Relaxed surfaces of YScO4 (Cm)

Miller indices refer to the conventional cell with roughly a = 6.8 Å, b = 3.6 Å, c = 6.0 Å, beta = 95.8°. A slab's termination, or an adsorbate's site, needn't be the most stable one. Unless it was free, the lattice is the bulk crystal's, which may come from another functional.

A (11-1) slab (20 O, 5 Sc and 5 Y atoms), relaxed in r2SCAN with the first 9 atoms held:
30
Lattice="3.7872 0 0 1.5615 6.5615 0 0 0 28.2632" pbc="T T F"
O 3.676 5.863 12.122
O 2.359 1.78 13.311
O 1.588 4.783 13.646
Y 4.24 2.73 13.964
Sc 3.924 6.434 14.231
O 2.769 4.524 14.468
O 0.443 0.665 14.953
O 4.475 3.142 16.141
O 3.703 6.145 16.476
O 3.485 5.475 7.71
O 0.931 2.042 8.132
Y 1.593 6.457 8.264
O 2.302 1.851 8.65
Sc 3.519 3.735 8.775
O 1.571 4.483 9.415
O 0.238 0.393 10.444
O 3.25 3.409 10.892
Y 2.122 1.351 11.092
Sc 1.805 5.086 11.448
O 4.456 3.135 11.659
Y 2.562 4.104 16.784
Sc 0.698 1.223 17.084
O 4.865 5.887 17.325
O 2.581 2.025 17.765
O 2.77 4.562 18.917
O 0.542 0.847 19.356
Y 4.634 5.432 19.63
Sc 2.771 2.594 19.785
O 1.751 0.689 20.184
O 0.855 3.359 20.404

A (010) slab (24 O, 6 Sc and 6 Y atoms), relaxed in r2SCAN:
36
Lattice="5.9452 0 0 0.7059 6.6492 0 0 0 24.1957" pbc="T T F"
O 1.964 3.737 7.536
O 5.552 2.162 7.634
Y 5.87 0.036 7.701
O 2.414 5.13 7.748
O 3.686 0.331 7.812
Sc 3.545 2.349 7.968
Y 0.418 3.341 9.313
O 1.433 0.557 9.408
O 5.945 5.515 9.401
Sc 3.814 5.713 9.384
O 2.153 1.816 9.542
O 4.056 3.561 9.506
O 3.682 0.243 11.221
O 5.632 2.175 11.176
O 1.826 3.896 11.183
O 2.551 5.166 11.191
Y 0.713 6.644 11.234
Sc 3.526 2.395 11.282
Sc 3.879 5.719 12.913
O 1.473 0.572 13.012
O 2.198 1.841 13.005
Y 0.36 3.319 12.962
O 4.035 3.567 12.975
O 5.985 5.5 13.019
O 3.703 0.237 14.69
O 2.506 5.141 14.654
O 5.592 2.19 14.795
Sc 3.461 2.388 14.812
O 1.786 3.882 14.788
Y 0.065 0.017 14.883
Sc 3.898 5.673 16.228
O 2.061 1.805 16.447
O 4.039 3.656 16.384
Y 6.223 3.36 16.495
O 5.905 5.487 16.562
O 1.611 0.413 16.66

A (201) slab (20 O, 5 Sc and 5 Y atoms), relaxed in r2SCAN with the first 10 atoms held:
30
Lattice="3.5583 0 0 -1.7791 7.1218 0 0 0 28.3743" pbc="T T F"
O 0 0.306 11.893
O 0 3.019 12.398
O 0 5.626 13.201
O 1.779 0.934 13.887
Sc 1.779 6.643 13.996
Y 0 3.731 14.486
O 1.779 2.17 14.668
O 1.779 4.883 15.174
O 0 0.369 15.976
O 0 2.798 16.662
O 0 1.91 7.855
O 0 4.297 8.255
Sc 1.779 2.879 8.523
Y 0 0.016 8.913
O 0 5.601 8.956
O 1.779 1.094 9.697
O 1.779 3.775 10.445
O 1.779 6.213 11.081
Sc 0 4.788 11.177
Y 1.779 1.864 11.729
Sc 1.779 1.353 16.713
Y 1.779 5.603 17.311
O 0 4.062 17.396
O 0 6.752 17.948
O 1.779 2.219 18.646
Sc 0 3.128 19.357
O 1.779 4.594 19.594
Y 1.779 0.393 20.039
O 1.779 5.954 20.18
O 0 1.573 20.604

A (001) slab (24 O, 6 Sc and 6 Y atoms), relaxed in r2SCAN with the first 20 atoms held:
36
Lattice="3.7872 0 0 -0.4439 6.2824 0 0 0 33.0361" pbc="T T F"
O 0.209 1.904 12.972
O 1.881 5.045 12.972
O 2.816 2.532 13.562
O 0.7 5.674 13.562
Sc 1.365 1.289 14.796
Sc 3.036 4.43 14.796
O 3.233 0.295 15.197
O 1.117 3.436 15.197
O 1.361 1.291 16.914
O 3.033 4.432 16.914
Y 3.242 0.29 17.487
Y 1.126 3.431 17.487
O 3.442 2.199 18.884
O 1.327 5.34 18.884
O 2.261 2.827 19.474
O 0.146 5.968 19.474
Sc 0.811 1.584 20.708
Sc 2.482 4.725 20.708
O 2.678 0.59 21.109
O 0.563 3.731 21.109
O 3.521 2.059 8.139
Sc 1.605 1.371 8.764
Sc -0.234 3.973 9.048
O -0.022 5.946 9.106
O 1.642 3.358 9.404
O 1.952 1.048 10.884
O -0.233 4.106 11.131
Y -0.385 6.268 11.463
Y 1.659 3.143 11.67
O 0.769 1.517 22.743
O 2.514 4.833 22.811
Y 2.659 0.688 23.41
Y 0.652 3.616 23.469
O 2.6 2.718 24.338
O 0.671 5.698 24.887
O -0.351 6.268 25.438
